Relaxed structures from a DFT study of a regular Hf-O bond near the interface of amorphous HfO2 on amorphous InGa3Zn2O8

They can include metastable forms and reference structures, such as a clean host or a free molecule. Learned potentials proposed many of the starting structures, and made any amorphous part.

A reaction's end (Ga30H2Hf40In10O161Zn20), relaxed in r2SCAN under constraints:
263
Lattice="11 0 0 0 11 0 0 0 25.96" pbc="T T T"
O 6.297 8.368 0.02
Ga 0.854 4.842 0.211
O 0.615 1.324 0.364
Ga 1.809 9.337 0.546
O 4.507 5.737 0.744
O 4.263 10.983 0.667
O 0.573 7.998 0.795
O 3.45 8.45 0.92
Zn 4.749 1.885 0.989
O 10.254 5.818 0.966
In 9.712 2.434 1.086
O 7.669 9.956 1.349
Zn 7.259 0.853 1.724
O 1.822 5.495 1.701
O 7.173 5.862 1.717
Zn 7.075 7.963 1.806
In 9.764 9.825 1.835
O 1.016 10.348 1.92
Ga 1.385 1.287 2.115
O 6.203 2.61 2.144
Zn 5.703 4.568 2.091
Ga 4.489 9.763 2.096
O 3.14 2.018 2.178
Ga 0.494 6.765 2.279
O 9.048 7.782 2.325
O 0.572 3.028 2.376
O 9.326 0.863 2.474
Ga 8.887 5.591 2.531
In 3.455 6.758 2.475
O 8.876 3.709 2.556
Zn 2.624 3.83 2.704
O 5.222 8.068 2.869
O 5.751 0.048 2.988
O 1.686 7.852 3.171
O 4.233 4.885 3.381
O 3.324 10.157 3.471
Zn 7.54 2.849 3.631
O 10.577 5.786 3.573
Zn 4.039 1.001 3.701
Ga 1.482 9.664 3.721
Ga 0.16 4.057 3.89
O 1.163 0.75 4.048
O 10.302 9.641 3.983
O 8.156 6.049 4.284
In 10.08 0.794 4.505
In 9.075 7.935 4.485
Ga 6.745 10.632 4.458
O 1.892 4.253 4.57
Ga 5.463 7.864 4.716
O 7.113 8.869 4.676
O 8.014 0.96 4.932
O 3.456 6.881 4.865
O 10.228 2.95 5.027
O 6.583 3.549 5.092
Ga 3.462 5.032 5.17
O 3.681 1.942 5.277
Ga 7.207 5.173 5.548
O 1.623 9.351 5.588
O 5.881 6.414 5.724
O 5.874 0.209 5.972
In 1.902 1.198 6.013
Ga 2.754 8.036 6.09
Zn 5.053 2.883 6.182
O 4.574 8.669 6.33
O 9.743 7.9 6.451
O 10.807 0.314 6.554
Zn 0.024 9.313 6.695
Ga 7.459 1.074 6.762
Ga 10.454 3.376 6.799
O 4.07 4.513 6.846
Ga 4.743 10.352 7.104
O 10.516 5.142 7.219
O 1.067 2.625 7.299
O 7.926 5.174 7.271
Zn 5.634 7.19 7.429
O 3.041 10.995 7.408
O 6.323 2.295 7.555
O 9.102 2.3 7.577
Ga 9.1 6.61 7.601
O 2.021 7.466 7.676
O 8.324 10.736 7.793
Ga 9.934 0.622 8.219
Zn 0.917 5.885 8.169
O 7.397 7.63 8.215
O 5.786 10.371 8.601
In 7.683 3.58 8.667
O 0.411 9.847 8.675
Ga 4.183 4.621 8.795
O 4.53 6.629 8.91
Ga 7.45 9.391 8.856
Ga 2.226 10.333 8.928
Zn 1.815 2.581 9.002
Zn 5.498 1.449 9.147
O 3.801 2.788 9.098
O 10.199 6.894 9.172
Ga 2.827 7.37 9.412
O 2.309 5.446 9.48
O 6.004 4.593 9.556
O 3.474 9.152 9.596
O 2.04 0.776 10.018
O 7.204 1.985 10.046
Ga 10.735 8.688 10.007
O 9.922 0.99 10.062
O 8.958 9.312 10.135
In 6.319 6.597 10.2
O 8.822 4.155 10.455
O 6.431 8.8 10.489
O 0.972 3.152 10.628
Ga 9.559 5.862 10.633
O 1.342 7.825 10.576
Ga 4.874 9.84 10.707
O 4.915 0.661 10.802
Ga 8.297 0.867 11.011
Zn 0.543 0.472 11.136
In 3.466 2.023 11.22
O 8.156 6.839 11.163
Ga 1.756 4.752 11.276
O 3.503 4.12 11.38
Zn 7.132 3.38 11.551
O 10.989 5.382 11.652
Ga 7.97 8.754 11.692
O 0.158 9.631 11.839
In 10.211 3.079 11.879
O 5.157 6.649 11.924
O 7.7 10.624 12.219
O 4.521 9.36 12.437
O 8.339 2.065 12.485
Ga 4.592 5.043 12.478
Ga 1.196 8.079 12.483
O 0.046 1.313 12.816
O 5.823 3.745 12.796
O 2.158 6.404 12.819
O 2.869 1.029 12.946
O 1.545 3.822 13.193
Zn 5.723 8.069 13.215
O 10.646 7.453 13.403
O 7.628 8.187 13.388
Zn 10.467 10.431 13.457
Zn 3.469 10.296 13.641
O 10.043 3.996 13.76
Hf 0.319 5.537 13.804
Hf 1.585 2.085 14.046
Hf 7.444 0.711 14.108
O 2.158 8.654 14.079
O 4.263 5.22 14.316
Zn 9.069 7.638 14.577
O 7.631 4.388 14.721
Hf 3.17 6.898 14.692
O 9.002 10.567 14.705
O 5.743 1.92 14.764
Hf 5.757 3.937 14.976
O 5.011 7.85 15.043
O 0.589 10.789 15.094
H 7.157 5.819 15.222
O 8.525 1.942 15.335
O 1.689 5.656 15.344
O 6.185 10.561 15.324
H 5.743 6.833 15.416
O 3.001 2.409 15.545
O 10.104 5.886 15.523
O 3.376 10.537 15.554
O 0.337 2.27 15.687
Hf 9.277 3.879 15.666
O 6.368 6.019 15.789
Hf 10.009 0.774 16.092
Hf 4.624 0.972 16.196
O 8.043 8.049 16.17
Hf 1.64 9.446 16.15
O 2.725 7.659 16.611
Hf 6.224 8.968 16.591
O 10.998 8.114 16.697
O 5.488 3.861 17.004
Hf 0.661 6.19 17.035
O 0.002 4.128 17.096
Hf 1.818 2.992 17.174
O 8.389 4.44 17.457
O 10.114 10.405 17.571
O 5.992 1.224 17.672
O 9.522 1.905 17.846
O 5.467 7.355 17.767
Hf 9.185 8.53 17.793
O 3.507 1.892 17.937
Hf 6.802 5.721 17.93
O 2.192 10.069 17.915
O 2.194 4.853 18.015
O 7.504 9.725 18.024
O 4.912 9.865 17.953
O 1.04 1.715 18.522
Hf 3.648 8.163 18.479
O 8.206 6.928 18.722
Hf 5.269 2.87 18.804
Hf 9.954 3.737 18.838
O 10.705 5.834 18.868
O 1.632 7.572 19.027
Hf 6.42 0.01 19.311
Hf 2.674 0.502 19.348
Hf 10.071 0.519 19.268
O 5.959 4.82 19.447
O 10.124 8.45 19.613
O 3.78 6.513 19.733
O 6.915 2.15 19.833
Hf 1.76 5.671 19.906
O 4.628 0.959 20.049
O 8.692 4.6 20.123
O 3.249 9.472 20.145
O 0.656 3.941 20.246
O 0.749 10.812 20.187
O 8.386 10.874 20.193
O 4.155 3.452 20.448
O 9.8 2.19 20.466
Hf 9.451 6.523 20.45
Hf 0.942 8.802 20.567
O 6.152 9.772 21
O 2.325 1.654 21.134
Hf 4.694 5.327 21.197
Hf 7.641 3.275 21.328
O 0.386 6.798 21.289
O 8.064 7.699 21.355
Hf 0.529 2.378 21.525
O 2.603 5.553 21.753
Hf 8.123 9.646 21.849
Hf 4.365 9.051 21.897
Hf 4.194 2.026 22.003
O 6.607 4.898 21.989
O 5.293 7.185 22.045
O 10.283 9.494 21.976
O 2.282 8.423 22.179
O 9.112 5.627 22.401
O 6.219 2.153 22.514
O 4.19 10.973 22.534
O 4.222 3.979 22.919
Hf 7.223 6.662 22.937
O 8.69 2.814 22.996
O 0.458 3.525 23.128
Hf 1.612 6.743 23.088
O 0.406 0.963 23.223
O 7.238 8.688 23.536
O 8.674 10.769 23.533
Hf 10.676 10.171 23.782
Hf 9.611 4.42 23.926
O 3.146 1.723 24.038
O 0.293 8.194 23.974
O 4.283 8.932 24.036
Hf 7.088 2.187 24.419
O 3.105 6.361 24.406
O 0.303 5.79 24.538
O 5.797 5.955 24.48
Hf 3.901 10.872 24.565
O 6.051 0.3 24.69
Hf 1.245 2.197 24.656
O 8.52 6.458 24.686
Hf 4.127 4.478 24.804
O 1.893 10.274 24.941
O 8.012 3.892 25.131
Hf 7.486 9.963 25.176
O 5.402 2.992 25.41
Hf 10.178 7.359 25.414
Hf 4.635 7.451 25.365
O 10.661 3.493 25.532
O 2.315 3.828 25.488
O 9.598 9.406 25.549
Zn 7.184 5.473 25.822
O 8.188 1.244 25.898

A reaction's end (Ga30H2Hf40In10O161Zn20), relaxed in r2SCAN:
263
Lattice="11 0 0 0 11 0 0 0 25.96" pbc="T T T"
O 6.265 8.398 0.018
Ga 0.876 4.817 0.197
O 0.64 1.314 0.393
Ga 1.809 9.349 0.565
O 4.279 10.98 0.668
O 4.512 5.724 0.756
O 10.289 5.819 0.943
O 0.478 8.094 0.864
O 3.439 8.445 0.92
Zn 4.787 1.873 1.002
In 9.748 2.438 1.102
O 7.724 9.948 1.306
Zn 7.306 0.841 1.704
O 1.837 5.513 1.674
O 7.179 5.851 1.712
Zn 7.083 7.966 1.778
In 9.811 9.791 1.813
O 1.073 10.373 1.955
Ga 1.42 1.297 2.135
O 6.237 2.621 2.145
Zn 5.71 4.566 2.09
Ga 4.506 9.771 2.097
O 3.172 2.029 2.184
Ga 0.516 6.774 2.273
O 9.018 7.764 2.345
O 0.601 3.045 2.37
O 9.352 0.85 2.461
Ga 8.89 5.624 2.545
In 3.472 6.763 2.48
O 8.915 3.732 2.567
Zn 2.638 3.84 2.708
O 5.236 8.081 2.86
O 5.783 0.06 2.958
O 1.718 7.86 3.158
O 4.238 4.9 3.39
O 3.368 10.167 3.501
Zn 7.561 2.873 3.633
O 10.59 5.81 3.562
Zn 4.068 1.016 3.718
Ga 1.521 9.671 3.735
Ga 0.15 4.075 3.872
O 10.305 9.649 3.972
O 1.18 0.782 4.062
O 8.174 6.062 4.304
In 10.087 0.802 4.491
In 9.052 7.969 4.494
Ga 6.753 10.679 4.456
O 1.882 4.269 4.566
Ga 5.448 7.913 4.715
O 7.1 8.917 4.699
O 8.017 1.018 4.908
O 3.459 6.904 4.876
O 10.236 2.978 5.029
O 6.604 3.581 5.1
O 3.678 2.032 5.244
Ga 3.445 5.058 5.167
Ga 7.197 5.216 5.562
O 1.608 9.336 5.587
O 5.884 6.47 5.726
O 5.845 0.309 5.927
In 1.887 1.343 6
Ga 2.742 8.039 6.111
Zn 5.053 2.944 6.172
O 4.552 8.731 6.317
O 10.814 0.374 6.537
O 9.724 7.945 6.456
Ga 7.446 1.181 6.737
Zn 0.007 9.359 6.674
Ga 10.406 3.448 6.795
O 4.059 4.566 6.844
Ga 4.706 10.438 7.054
O 1.023 2.715 7.319
O 7.908 5.234 7.289
O 10.495 5.196 7.282
O 3.005 0.088 7.362
Zn 5.621 7.27 7.419
O 6.299 2.372 7.568
O 9.061 2.368 7.57
Ga 9.084 6.67 7.62
O 1.997 7.464 7.688
O 8.304 10.818 7.733
Ga 9.923 0.674 8.188
O 7.384 7.704 8.197
Zn 0.889 5.922 8.266
O 5.764 10.464 8.537
O 0.36 9.885 8.647
In 7.655 3.667 8.704
Ga 4.171 4.718 8.779
Ga 7.407 9.485 8.789
O 4.509 6.716 8.891
Ga 2.166 10.417 8.87
Zn 1.725 2.72 9.03
Zn 5.476 1.532 9.141
O 3.734 2.915 9.123
O 10.173 6.962 9.205
Ga 2.805 7.446 9.422
O 3.419 9.233 9.513
O 5.96 4.681 9.57
O 2.326 5.514 9.58
O 1.932 0.836 9.975
O 9.94 1.087 10.021
Ga 10.669 8.755 9.998
O 7.148 2.115 10.09
O 8.893 9.478 10.075
In 6.32 6.682 10.18
O 6.346 8.877 10.419
O 8.751 4.261 10.5
O 1.305 7.887 10.582
O 4.809 0.724 10.723
Ga 9.516 5.942 10.691
Ga 4.795 9.914 10.654
O 1.099 3.22 10.768
Ga 8.319 0.997 10.947
O 8.161 7.042 11.122
Zn 0.496 0.504 11.172
In 3.352 2.086 11.151
Ga 1.818 4.899 11.408
Zn 7.206 3.451 11.649
Ga 7.864 8.957 11.607
O 3.506 4.107 11.666
O 10.915 5.37 11.712
O 0.038 9.635 11.814
O 5.155 6.625 11.902
In 10.328 3.14 12.061
O 7.527 10.83 12.104
O 4.376 9.342 12.337
O 8.463 2.111 12.477
Ga 1.109 8.069 12.48
Ga 4.804 4.997 12.55
O 2.057 6.362 12.793
O 2.952 1.087 12.922
O 0.134 1.295 12.919
O 6.005 3.726 13.072
Zn 5.646 8.092 13.134
O 1.242 3.803 13.349
O 7.478 8.605 13.331
H 8.376 5.225 13.419
O 10.569 7.457 13.443
Zn 10.379 10.413 13.445
O 7.74 5.96 13.58
Zn 3.383 10.277 13.585
O 9.65 4.188 13.816
Hf 0.181 5.559 13.903
Hf 7.408 0.785 14.042
O 2.108 8.627 14.04
Hf 1.762 2.093 14.117
O 4.274 5.251 14.343
Zn 8.79 7.584 14.3
H 7.288 5.611 14.394
Hf 3.162 6.912 14.657
O 8.88 10.666 14.661
O 5.722 1.799 14.915
O 4.938 7.874 14.933
O 0.325 10.467 15.122
Hf 5.258 3.72 15.223
O 8.558 2.075 15.311
O 1.638 5.697 15.332
O 6.198 10.426 15.259
O 3.092 10.746 15.441
O 3.187 2.854 15.473
O 7.065 4.762 15.711
O 10.052 5.824 15.683
O 0.691 1.88 15.814
Hf 9.011 4.018 15.845
Hf 9.983 0.749 16.074
O 8.039 7.816 16.088
Hf 1.558 9.359 16.162
Hf 4.765 0.511 16.287
Hf 6.221 8.67 16.367
O 2.754 7.634 16.578
O 0.014 8.002 16.797
O 10.969 3.934 17.014
Hf 0.633 6.072 17.062
Hf 1.907 2.9 17.195
O 5.246 3.921 17.224
O 4.815 9.727 17.548
O 9.985 10.302 17.513
O 5.507 7.119 17.598
O 6.083 1.131 17.703
O 3.533 1.691 17.847
O 8.441 4.193 17.771
Hf 9.12 8.379 17.757
O 9.599 1.768 17.861
Hf 6.787 5.468 17.864
O 2.127 10.01 17.916
O 2.164 4.757 18.004
O 7.402 9.507 17.989
Hf 3.687 8.014 18.412
O 1.095 1.698 18.645
O 8.22 6.729 18.687
Hf 5.281 2.704 18.878
Hf 10.105 3.56 18.909
O 10.764 5.669 18.909
O 1.704 7.46 19.031
Hf 10.169 0.367 19.228
Hf 2.716 0.396 19.335
Hf 6.557 10.914 19.302
O 6.169 4.599 19.546
O 3.871 6.332 19.634
O 10.129 8.328 19.566
O 6.978 2.003 19.865
Hf 1.812 5.561 19.92
O 4.682 0.863 19.997
O 3.444 9.357 20.035
O 8.462 10.741 20.131
O 0.826 10.676 20.201
O 0.78 3.834 20.33
O 8.92 4.439 20.311
O 9.922 2.002 20.452
O 4.165 3.372 20.46
Hf 9.457 6.422 20.456
Hf 0.93 8.675 20.528
O 6.206 9.718 20.96
O 2.401 1.496 21.152
Hf 4.744 5.268 21.207
Hf 7.592 3.256 21.298
O 0.408 6.701 21.29
O 8.071 7.629 21.337
Hf 0.606 2.221 21.522
O 2.683 5.553 21.751
Hf 8.158 9.573 21.83
Hf 4.42 9.005 21.866
Hf 4.215 1.963 22.044
O 5.3 7.138 22.009
O 10.303 9.385 21.962
O 6.632 4.877 22.052
O 2.316 8.388 22.1
O 6.222 2.116 22.528
O 9.13 5.686 22.522
O 4.269 10.918 22.539
O 8.707 2.761 22.924
O 4.238 3.936 22.928
Hf 7.242 6.652 22.98
O 0.51 3.419 23.119
Hf 1.657 6.727 23.081
O 0.45 0.893 23.239
O 7.166 8.701 23.477
O 8.706 10.716 23.493
Hf 9.701 4.298 23.836
Hf 10.704 10.11 23.761
O 3.19 1.672 24.029
O 0.397 8.173 23.998
O 4.26 8.877 24.024
Hf 7.112 2.192 24.415
O 3.11 6.322 24.42
O 0.318 5.75 24.502
O 5.796 5.945 24.494
Hf 3.945 10.816 24.569
O 6.092 0.289 24.708
Hf 1.29 2.135 24.676
Hf 4.151 4.458 24.81
O 8.44 6.682 24.777
O 8.052 3.942 25.024
O 1.921 10.282 24.96
Hf 7.515 9.925 25.14
O 5.441 2.987 25.418
Hf 10.209 7.32 25.394
Hf 4.632 7.43 25.383
O 10.688 3.465 25.522
O 2.341 3.786 25.49
O 9.627 9.398 25.5
Zn 7.24 5.478 25.815
O 8.228 1.295 25.89

A reaction's end (Ga30H2Hf40In10O161Zn20), relaxed in r2SCAN:
263
Lattice="11 0 0 0 11 0 0 0 25.96" pbc="T T T"
O 6.323 8.356 0.021
Ga 0.873 4.837 0.22
O 0.625 1.315 0.366
Ga 1.828 9.324 0.555
O 4.526 5.73 0.746
O 4.282 10.976 0.665
O 0.608 7.973 0.79
O 3.473 8.444 0.924
Zn 4.764 1.88 0.995
O 10.271 5.812 0.969
In 9.72 2.437 1.093
O 7.685 9.948 1.355
Zn 7.274 0.849 1.727
O 1.84 5.49 1.71
O 7.195 5.858 1.721
Zn 7.097 7.957 1.812
In 9.778 9.827 1.845
O 1.027 10.341 1.919
Ga 1.395 1.286 2.117
O 6.224 2.609 2.144
Zn 5.722 4.565 2.097
Ga 4.51 9.76 2.096
O 3.153 2.012 2.175
Ga 0.51 6.76 2.288
O 9.072 7.777 2.332
O 0.585 3.026 2.381
O 9.338 0.865 2.479
Ga 8.904 5.59 2.547
In 3.47 6.753 2.484
O 8.9 3.707 2.58
Zn 2.636 3.823 2.711
O 5.242 8.064 2.868
O 5.766 0.05 2.985
O 1.699 7.856 3.173
O 4.249 4.876 3.383
O 3.341 10.151 3.469
Zn 7.554 2.842 3.638
O 10.594 5.78 3.581
Zn 4.042 0.994 3.706
Ga 1.495 9.673 3.721
Ga 0.171 4.049 3.905
O 1.184 0.752 4.047
O 10.312 9.649 3.985
O 8.169 6.058 4.296
In 10.099 0.798 4.513
In 9.092 7.943 4.491
Ga 6.761 10.645 4.457
O 1.908 4.24 4.579
Ga 5.489 7.873 4.713
O 7.13 8.881 4.676
O 8.03 0.972 4.934
O 3.461 6.866 4.859
O 10.278 2.934 5.061
O 6.595 3.563 5.086
Ga 3.478 5.022 5.172
O 3.691 1.954 5.27
Ga 7.218 5.182 5.562
O 1.629 9.36 5.58
O 5.887 6.424 5.727
O 5.88 0.232 5.958
In 1.902 1.246 6.024
Ga 2.754 8.038 6.061
Zn 5.08 2.875 6.168
O 4.573 8.68 6.303
O 9.749 7.917 6.457
O 10.823 0.335 6.556
Zn 0.041 9.328 6.701
Ga 7.484 1.079 6.768
Ga 10.497 3.361 6.842
O 4.089 4.5 6.848
Ga 4.731 10.366 7.071
O 10.499 5.149 7.178
O 7.91 5.187 7.295
O 3.042 0.026 7.408
O 1.111 2.632 7.376
Zn 5.621 7.214 7.425
O 6.344 2.303 7.549
O 9.126 2.306 7.611
Ga 9.094 6.623 7.597
O 2.003 7.488 7.642
O 8.347 10.747 7.8
Zn 0.904 5.899 8.101
Ga 9.967 0.619 8.249
O 7.386 7.645 8.208
O 5.795 10.372 8.55
In 7.692 3.585 8.688
O 0.397 9.888 8.678
Ga 4.19 4.642 8.781
Ga 7.442 9.406 8.845
O 4.518 6.638 8.907
Ga 2.224 10.382 8.944
Zn 5.518 1.4 9.107
Zn 1.893 2.521 9.103
O 3.867 2.821 9.195
O 10.181 6.907 9.161
O 2.281 5.463 9.406
Ga 2.798 7.388 9.376
O 3.47 9.159 9.549
O 6.004 4.604 9.576
O 7.199 1.985 10.042
Ga 10.72 8.725 10.013
O 2.101 0.787 10.075
O 9.936 0.985 10.102
O 8.932 9.335 10.14
In 6.332 6.61 10.175
O 0.789 3.234 10.523
O 8.755 4.177 10.524
O 6.396 8.803 10.475
Ga 9.529 5.876 10.621
O 1.336 7.854 10.558
Ga 4.83 9.818 10.712
O 4.982 0.62 10.784
Ga 8.292 0.861 10.991
Ga 1.648 4.774 11.147
Zn 0.607 0.546 11.184
O 8.151 6.875 11.162
In 3.886 2.217 11.378
O 3.377 4.263 11.414
Zn 7.074 3.365 11.578
O 10.979 5.484 11.636
Ga 7.921 8.767 11.687
O 0.161 9.67 11.818
In 10.198 3.078 11.928
O 5.284 6.586 11.963
O 7.652 10.641 12.201
O 4.418 9.312 12.418
O 8.308 2.063 12.491
Ga 4.6 5.036 12.492
Ga 1.19 8.116 12.474
O 5.471 3.381 12.62
O 2.131 6.468 12.846
O 2.989 1.156 12.918
O 0.097 1.335 12.898
O 1.364 3.835 13.176
Zn 5.669 8.059 13.246
O 10.626 7.505 13.384
O 7.574 8.212 13.384
Zn 10.423 10.413 13.433
Zn 3.416 10.332 13.605
O 9.813 4.135 13.706
Hf 0.251 5.576 13.771
Hf 1.703 2.14 14.038
Hf 7.432 0.743 14.059
O 2.116 8.712 14.101
O 4.346 5.304 14.325
Zn 9.054 7.674 14.52
Hf 3.115 6.952 14.675
O 8.94 10.662 14.661
O 7.14 4.311 14.766
O 5.702 1.722 14.858
H 7.027 5.28 14.984
O 4.836 7.97 15.011
O 0.356 10.55 15.134
Hf 5.117 3.593 15.156
O 8.567 2.042 15.292
O 1.615 5.679 15.301
O 6.256 10.364 15.289
O 3.118 2.94 15.434
O 3.089 10.851 15.441
O 9.989 5.93 15.495
Hf 9.034 4.008 15.609
H 5.736 6.379 15.576
O 0.631 1.999 15.767
O 6.631 6.412 15.951
Hf 9.998 0.791 16.078
O 8.278 8.312 16.112
Hf 1.585 9.432 16.167
Hf 4.823 0.408 16.311
Hf 6.295 8.606 16.445
O 2.663 7.636 16.62
O 0.002 8.098 16.805
O 10.904 4.049 16.941
Hf 0.573 6.159 16.981
O 5.412 3.973 17.064
Hf 1.85 2.991 17.166
O 8.32 4.408 17.454
O 4.785 9.748 17.502
O 10.048 10.443 17.599
O 6.043 1.183 17.736
O 3.496 1.846 17.868
O 9.529 1.9 17.853
O 5.452 7.335 17.934
Hf 9.158 8.585 17.866
O 2.173 10.101 17.922
O 2.095 4.845 17.979
Hf 6.775 5.688 17.988
O 7.361 9.611 18.105
Hf 3.621 8.137 18.458
O 1.034 1.779 18.62
O 8.211 6.907 18.69
Hf 5.255 2.808 18.834
Hf 9.978 3.718 18.801
O 10.697 5.797 18.834
O 1.643 7.597 19.099
Hf 2.68 0.516 19.344
Hf 10.153 0.561 19.274
Hf 6.559 0.027 19.388
O 5.962 4.735 19.505
O 3.745 6.407 19.693
O 10.121 8.417 19.674
O 6.948 2.135 19.866
Hf 1.75 5.678 19.903
O 4.658 0.941 20.014
O 8.689 4.577 20.07
O 3.424 9.467 20.08
O 0.796 10.782 20.198
O 8.474 10.861 20.21
O 0.643 3.959 20.263
Hf 9.455 6.485 20.441
O 9.81 2.2 20.487
O 4.134 3.403 20.454
Hf 0.911 8.785 20.606
O 6.226 9.802 21.047
O 2.34 1.633 21.16
Hf 4.678 5.295 21.195
Hf 7.669 3.292 21.343
O 0.373 6.764 21.311
O 8.089 7.671 21.363
Hf 0.552 2.397 21.53
O 2.599 5.533 21.758
Hf 4.412 9.046 21.879
Hf 8.183 9.619 21.88
Hf 4.204 2.01 22.029
O 6.599 4.882 22.009
O 5.308 7.17 22.008
O 10.323 9.483 22.015
O 2.322 8.407 22.141
O 9.094 5.556 22.373
O 6.231 2.149 22.52
O 4.207 10.961 22.534
O 4.221 3.964 22.927
Hf 7.232 6.636 22.931
O 8.697 2.802 23.019
O 0.474 3.524 23.143
Hf 1.64 6.735 23.091
O 0.423 0.963 23.235
O 7.278 8.667 23.546
O 8.709 10.754 23.554
Hf 10.719 10.172 23.821
Hf 9.621 4.412 23.942
O 3.165 1.707 24.049
O 0.333 8.19 23.987
O 4.307 8.916 24.032
Hf 7.103 2.176 24.425
O 3.129 6.353 24.407
O 0.324 5.782 24.537
O 5.817 5.951 24.482
Hf 3.921 10.852 24.566
O 6.07 0.284 24.686
Hf 1.262 2.194 24.663
O 8.558 6.424 24.666
Hf 4.144 4.471 24.814
O 1.906 10.26 24.946
O 8.033 3.874 25.16
Hf 7.509 9.956 25.184
O 5.417 2.983 25.412
Hf 10.204 7.348 25.417
Hf 4.657 7.445 25.373
O 10.68 3.488 25.542
O 2.335 3.823 25.497
O 9.626 9.394 25.567
Zn 7.209 5.469 25.825
O 8.202 1.227 25.902
